Relaxed point defects in Ag2ZnC2O6 (R-3)

Each is one defect in a periodic cell, named by the atoms that it adds and removes. Nearby atoms may have rearranged, and its site needn't be the most stable one. Unless it was free, the lattice is the bulk crystal's, which may come from another functional.

C in place of one O atom (Ag12C13O35Zn6, charge +1, atomic moments summing to 0.8 μB), loosely relaxed in r2SCAN:
66
Lattice="-2.4771 -7.1509 5.7368 -7.4314 1.4302 5.7368 -7.4314 -1.4302 -5.7368" pbc="T T T"
Ag -7.398 -1.442 -2.36
O -10.481 -1.586 -1.295
O -5.273 -1.603 -1.294
O -10.84 -3.804 -1.218
O -5.762 -3.788 -1.243
O -8.748 -3.011 -1.248
C -10.016 -2.815 -1.234
C -4.897 -2.836 -1.237
Zn -7.445 -4.233 -0.017
Zn -4.915 -0.018 0.055
C -7.467 -1.441 1.136
O -6.627 -0.467 1.133
O -9.521 -6.959 1.247
C -9.927 -5.738 1.238
O -6.236 -5.513 1.246
O -9.079 -4.764 1.215
O -12.031 -2.668 1.191
O -7.032 -2.658 1.167
O -2.026 -2.728 1.188
C -2.489 -1.516 1.195
C -12.406 -1.428 1.225
O -3.751 -1.293 1.23
O -8.736 -1.206 1.198
O -1.656 -0.521 1.231
O -11.199 -5.478 1.331
O -13.671 -1.143 1.251
O -11.525 -0.49 1.278
Ag -9.955 -2.866 2.34
Ag -12.389 -7.23 2.443
Ag -7.441 -7.18 2.421
Ag -14.832 -2.853 2.391
Ag -4.997 -2.924 2.379
Ag -7.487 -4.348 3.269
Ag -12.312 -4.243 3.316
Ag -2.466 -4.265 3.382
Ag -9.704 -0.014 3.551
Ag -5.273 0.091 4.06
C -7.524 -0.057 4.169
O -8.355 -2.286 4.299
O -6.146 -1.897 4.274
C -7.386 -1.477 4.263
O -15.163 -4.324 4.41
O -10.744 -6.691 4.518
O -5.739 -6.739 4.536
O -15.671 -6.463 4.522
O -8.617 -5.985 4.528
C -14.76 -5.549 4.521
O -5.497 -4.519 4.547
O -11.058 -1.687 4.489
O -13.517 -5.846 4.552
O -3.692 -5.826 4.629
C -9.883 -5.73 4.561
C -4.972 -5.695 4.589
O -10.295 -4.5 4.557
Zn -12.372 -7.115 5.764
Zn -2.579 -7.133 5.769
Zn -4.966 -2.979 5.798
Zn -9.976 -2.929 5.81
O -6.705 -3.328 6.859
C -12.402 -4.323 7.009
C -7.483 -4.35 6.961
O -8.774 -4.158 7.033
O -11.961 -5.538 7.052
O -7.023 -5.549 7.056
O -11.553 -3.345 7.059
Ag -9.871 -5.851 8.178

C in place of one O atom (Ag12C13O35Zn6, charge -1, atomic moments summing to 0.7 μB), loosely relaxed in r2SCAN:
66
Lattice="-2.4771 -7.1509 5.7368 -7.4314 1.4302 5.7368 -7.4314 -1.4302 -5.7368" pbc="T T T"
Ag -7.425 -1.421 -2.409
O -5.801 -3.804 -1.266
O -8.682 -3.081 -1.307
C -4.93 -2.852 -1.256
C -9.953 -2.849 -1.278
O -10.384 -1.624 -1.345
O -5.308 -1.622 -1.341
O -10.784 -3.833 -1.247
Zn -7.473 -4.264 -0.027
Zn -4.925 -0.029 -0.018
O -6.653 -0.484 0.941
C -7.46 -1.469 1.008
O -8.735 -1.279 0.994
O -6.218 -5.454 1.236
O -9.104 -4.708 1.218
O -7.009 -2.681 1.159
O -11.96 -2.644 1.222
C -2.484 -1.49 1.224
O -3.748 -1.255 1.201
C -9.965 -5.673 1.3
O -11.236 -5.377 1.338
O -2.046 -2.708 1.27
C -12.355 -1.414 1.271
O -13.612 -1.133 1.327
O -11.469 -0.47 1.341
O -1.637 -0.514 1.272
O -9.597 -6.89 1.412
Ag -7.448 -7.133 2.337
Ag -12.378 -7.182 2.38
Ag -14.836 -2.87 2.392
Ag -9.859 -2.776 2.449
Ag -5.011 -2.81 2.446
Ag -12.348 -4.258 3.317
Ag -7.431 -4.293 3.283
Ag -2.502 -4.379 3.384
Ag -9.797 -0.007 3.449
Ag -5.136 0.078 3.545
C -7.719 -0.138 4.165
O -10.755 -6.662 4.439
O -6.157 -1.862 4.438
C -7.423 -1.477 4.388
O -8.627 -5.955 4.479
O -13.535 -5.872 4.546
C -9.894 -5.704 4.512
O -10.311 -4.48 4.539
O -15.228 -4.409 4.453
O -8.321 -2.425 4.511
O -11.099 -1.699 4.499
O -5.764 -6.703 4.56
C -14.803 -5.626 4.65
O -5.471 -4.49 4.574
C -4.975 -5.678 4.664
O -3.708 -5.817 4.803
O -15.618 -6.57 4.876
Zn -7.525 1.241 5.647
Zn -12.38 -7.123 5.712
Zn -9.884 -2.89 5.787
Zn -4.995 -2.869 5.768
O -11.929 -5.462 6.903
C -12.374 -4.259 6.945
C -7.492 -4.376 7.022
O -6.681 -3.38 6.993
O -11.542 -3.267 7.026
O -7.046 -5.59 7.059
O -8.777 -4.172 7.076
Ag -9.922 -5.9 8.218
